Relaxed surfaces of NiTiSn6Ga16O40 (P1)

Miller indices refer to the conventional cell with roughly a = 10.1 Å, b = 7.4 Å, c = 9.9 Å, alpha = 90.0°, beta = 90.0°, gamma = 90.0°. A slab's termination, or an adsorbate's site, needn't be the most stable one. Unless it was free, the lattice is the bulk crystal's, which may come from another functional.

A (010) slab (32 Ga, 2 Ni, 80 O, 12 Sn and 2 Ti atoms), relaxed in r2SCAN with the first 64 atoms held:
128
Lattice="9.9336 0 0 -0.0249 10.2459 0 0 0 27.8124" pbc="T T F"
O 3.005 3.384 11.027
O 9.512 9.012 11.041
Ti 8.228 0.053 11.141
Ga 1.253 2.118 11.123
O 0.325 3.775 11.061
O 7.498 4.883 11.137
Sn 1.744 5.182 11.14
Ga 8.585 7.325 11.128
O 6.841 8.645 11.064
O 2.34 10.024 11.142
O 6.897 1.833 11.212
Ga 8.46 3.147 11.17
O 0.394 6.645 11.213
O 2.977 6.992 11.238
Ga 1.371 8.302 11.171
O 9.436 1.43 11.258
O 4.452 1.501 12.886
O 1.877 1.853 12.903
O 5.438 6.678 12.873
O 7.963 7.035 12.888
Ga 6.359 8.425 12.945
Sn 3.097 0.061 12.977
Ga 6.238 2.065 12.982
Ga 3.528 3.196 12.969
O 2.464 4.871 12.969
Sn 6.745 5.198 12.972
Ga 3.668 7.25 13.002
O 7.583 10.022 12.975
O 7.929 3.362 13.111
O 5.34 3.781 13.082
O 1.839 8.525 13.091
O 4.518 8.95 13.057
O 9.384 1.24 14.716
O 6.819 1.484 14.713
O 3.077 6.771 14.701
O 2.296 0.174 14.815
Ga 8.589 2.915 14.802
Sn 1.741 5.104 14.816
O 7.477 5.436 14.815
O 0.342 6.555 14.771
Ga 8.458 7.15 14.845
Ga 1.121 8.307 14.805
Ni 7.983 10.207 14.814
Ga 1.295 1.896 14.851
O 2.965 3.262 14.914
O 0.397 3.603 14.875
O 6.825 8.626 14.903
O 9.271 8.871 14.93
O 7.947 3.25 16.534
O 5.433 3.599 16.51
O 1.867 8.387 16.547
Ga 6.374 1.848 16.633
Sn 6.743 5.085 16.641
Ga 3.53 7.058 16.582
O 4.431 8.766 16.563
Sn 3.07 10.198 16.649
O 7.586 0.226 16.664
O 4.531 1.322 16.735
O 1.828 1.695 16.742
Ga 3.671 3.022 16.654
O 2.488 5.354 16.658
O 5.344 6.498 16.738
Ga 6.222 8.226 16.691
O 7.936 6.936 16.762
O 0.307 3.528 7.118
O 7.498 5.475 7.347
O 0.247 6.524 7.275
O 2.757 6.882 7.263
O 9.359 8.811 7.343
O 7.102 1.493 7.398
O 2.11 10.219 7.381
O 9.532 1.162 7.473
Sn 1.65 5.083 7.453
Ga 1.255 8.23 7.511
Ga 1.374 1.797 7.571
Ga 8.594 2.759 7.573
O 2.768 3.286 7.551
Ga 8.376 7.113 7.594
O 7 8.671 7.696
Ni 8.159 10.15 7.712
O 5.443 3.604 9.103
Ga 6.328 1.871 9.243
O 8.006 3.277 9.23
Sn 6.796 5.098 9.179
Ga 3.499 7.033 9.163
O 4.393 8.744 9.156
Sn 3.024 10.168 9.212
O 4.485 1.334 9.261
Ga 3.651 3.065 9.257
O 2.462 5.324 9.279
O 5.33 6.485 9.327
Ga 6.179 8.218 9.347
O 1.834 8.33 9.278
O 7.533 0.262 9.355
O 1.827 1.675 9.4
O 7.975 6.905 9.455
O 2.951 3.442 18.321
O 6.899 8.69 18.332
Ti 8.208 0.095 18.498
O 6.902 1.843 18.486
Ga 1.292 2.089 18.534
O 7.443 4.876 18.514
Sn 1.733 5.221 18.539
O 2.998 6.998 18.528
Ga 8.555 7.297 18.518
Ga 8.442 3.166 18.632
O 0.335 3.769 18.577
O 9.502 9.01 18.603
O 2.428 9.997 18.551
O 9.462 1.445 18.7
O 0.384 6.681 18.703
Ga 1.41 8.325 18.672
O 2.282 1.817 20.206
Ga 3.401 3.365 20.175
O 5.198 3.486 20.2
O 7.577 6.987 20.161
Ga 6.506 8.573 20.16
O 7.337 0.044 20.262
Ga 6.295 1.85 20.278
Sn 6.555 5.037 20.322
Ga 3.634 6.986 20.324
O 4.709 8.625 20.303
O 2.621 5.094 20.371
Sn 3.318 10.156 20.362
O 7.691 3.307 20.559
O 2.201 8.429 20.605
O 4.77 1.076 21.009
O 5.135 6.162 21.041
